Relaxed point defects in Nb3Si (P42/n)

Each is one defect in a periodic cell, named by the atoms that it adds and removes. Nearby atoms may have rearranged, and its site needn't be the most stable one. Unless it was free, the lattice is the bulk crystal's, which may come from another functional.

One interstitial Cl atom (ClNb48Si16), relaxed in r2SCAN with the lattice free:
65
Lattice="-0.0805 -0.0032 10.487 10.2709 -0.0105 5.163 -0.0492 10.2192 5.2403" pbc="T T T"
Nb 2.681 1.038 2.44
Si 0.423 2.285 2.741
Nb 5.455 0.554 3.935
Si 2.859 0.386 5.014
Si 2.238 4.68 5.024
Nb 1.141 2.313 5.292
Nb 3.983 2.699 5.336
Nb 3.395 6.726 6.319
Nb 1.639 8.697 6.326
Nb 0.382 5.892 6.377
Nb 9.601 0.382 6.514
Nb 8.643 3.411 6.649
Nb 5.637 4.791 6.627
Nb 6.586 1.661 6.741
Nb 2.726 1.037 7.669
Nb 2.268 4.059 7.676
Si 5.53 7.437 7.667
Nb 7.787 6.209 7.864
Si 0.443 2.178 8.009
Si 4.577 2.887 7.994
Nb 3.457 8.496 8.933
Nb 9.928 4.607 9.003
Nb 4.404 5.509 9.036
Nb 1.444 6.802 8.958
Nb 0.545 9.859 9.049
Nb 5.449 0.657 9.226
Nb 8.539 1.535 9.238
Nb 6.778 3.593 9.24
Nb 9.137 7.925 10.204
Si 2.805 0.473 10.272
Si 2.171 4.653 10.273
Nb 6.126 7.472 10.303
Si 7.994 5.613 10.465
Nb 0.98 2.38 10.586
Nb 4 2.751 10.579
Si 7.286 9.766 10.601
Nb 9.205 3.402 11.436
Nb 3.355 6.652 11.568
Nb 1.595 8.643 11.57
Nb 9.627 0.308 11.749
Nb 0.264 5.713 11.654
Nb 4.674 9.552 11.662
Nb 5.655 4.761 11.836
Nb 6.689 1.734 11.877
Si 9.729 8.017 12.811
Nb 2.314 4.044 12.937
Si 5.514 7.352 12.901
Cl 7.605 3.783 12.992
Nb 7.855 6.22 13.102
Si 4.55 2.786 13.212
Nb 7.432 9.164 13.187
Nb 1.515 6.832 14.167
Nb 3.495 8.528 14.206
Nb 4.381 5.488 14.301
Nb 0.54 9.832 14.274
Nb 9.827 4.464 14.353
Nb 8.512 1.449 14.558
Nb 6.501 3.391 14.923
Nb 9.081 7.863 15.48
Nb 6.081 7.505 15.565
Si 7.885 5.565 15.813
Si 7.284 9.788 15.829
Nb 4.642 9.643 16.917
Si 9.709 7.92 18.065
Nb 7.448 9.176 18.393
